Relaxed surfaces of Ga2Si2O7 (C2/c)

Miller indices refer to the conventional cell with roughly a = 7.0 Å, b = 7.8 Å, c = 9.6 Å, beta = 113.5°. A slab's termination, or an adsorbate's site, needn't be the most stable one. Unless it was free, the lattice is the bulk crystal's, which may come from another functional.

A (10-1) slab (16 Ga, 56 O and 16 Si atoms), relaxed in r2SCAN:
88
Lattice="7.9185 0 0 0 9.5495 0 0 0 28.5368" pbc="T T F"
O 2.643 4.358 7.448
O 1.318 9.133 7.448
O 0.268 2.157 7.48
O 3.694 6.932 7.48
Ga 1.481 3.281 8.229
Ga 2.48 8.055 8.229
Si 0.841 0.87 8.28
Si 3.12 5.645 8.28
O 2.252 1.584 8.892
O 1.709 6.359 8.892
O 7.785 0.448 9.513
O 4.095 5.223 9.513
O 1.226 3.572 10.106
O 2.736 8.347 10.106
Ga 2.502 2.003 10.714
O 6.562 3.212 10.679
Ga 1.459 6.777 10.714
O 5.318 7.987 10.679
O 4.145 0.878 10.81
O 7.735 5.652 10.81
Si 0.071 0.164 11.098
Si 7.879 4.029 11.054
Si 3.89 4.938 11.098
Si 4 8.803 11.054
O 3.767 3.297 11.276
O 0.194 8.072 11.276
Ga 5.387 2.114 11.493
Ga 6.493 6.888 11.493
O 1.342 0.971 11.657
O 2.619 5.745 11.657
O 6.662 0.652 11.94
O 5.217 5.427 11.94
O 0.422 3.813 12.595
O 3.54 8.588 12.595
O 5.236 2.178 13.395
O 6.643 6.953 13.395
Ga 6.492 0.729 13.864
O 2.667 1.904 13.915
Ga 5.388 5.504 13.864
O 1.294 6.679 13.915
O 3.837 4.309 14.062
O 0.125 9.084 14.062
Si 0.023 3.61 14.15
Si 3.938 8.385 14.15
Si 3.982 2.692 14.334
Si 7.897 7.467 14.334
O 7.796 1.993 14.423
O 4.084 6.767 14.423
Ga 1.429 0.798 14.621
O 6.627 4.398 14.569
Ga 2.532 5.572 14.621
O 5.253 9.172 14.569
O 1.277 4.124 15.089
O 2.684 8.898 15.089
O 4.381 2.489 15.889
O 7.499 7.263 15.889
O 1.258 0.875 16.544
O 2.703 5.65 16.544
O 6.579 0.556 16.827
O 5.301 5.331 16.827
Ga 1.428 4.188 16.991
Ga 2.533 8.963 16.991
O 7.726 3.005 17.208
O 4.154 7.779 17.208
Si 7.849 1.363 17.386
Si 3.92 2.273 17.431
Si 4.031 6.138 17.386
Si 0.041 7.048 17.431
O 3.776 0.649 17.674
O 0.186 5.424 17.674
O 2.602 3.09 17.805
Ga 6.461 4.299 17.77
O 1.359 7.865 17.805
Ga 5.419 9.074 17.77
O 5.185 2.729 18.379
O 6.695 7.504 18.379
O 0.136 1.079 18.971
O 3.825 5.854 18.971
O 6.211 4.717 19.592
O 5.669 9.492 19.592
Si 7.079 0.656 20.205
Si 4.8 5.431 20.205
Ga 5.44 3.021 20.255
Ga 6.44 7.796 20.255
O 6.602 1.943 21.037
O 4.227 4.145 21.004
O 5.278 6.718 21.037
O 7.653 8.919 21.004
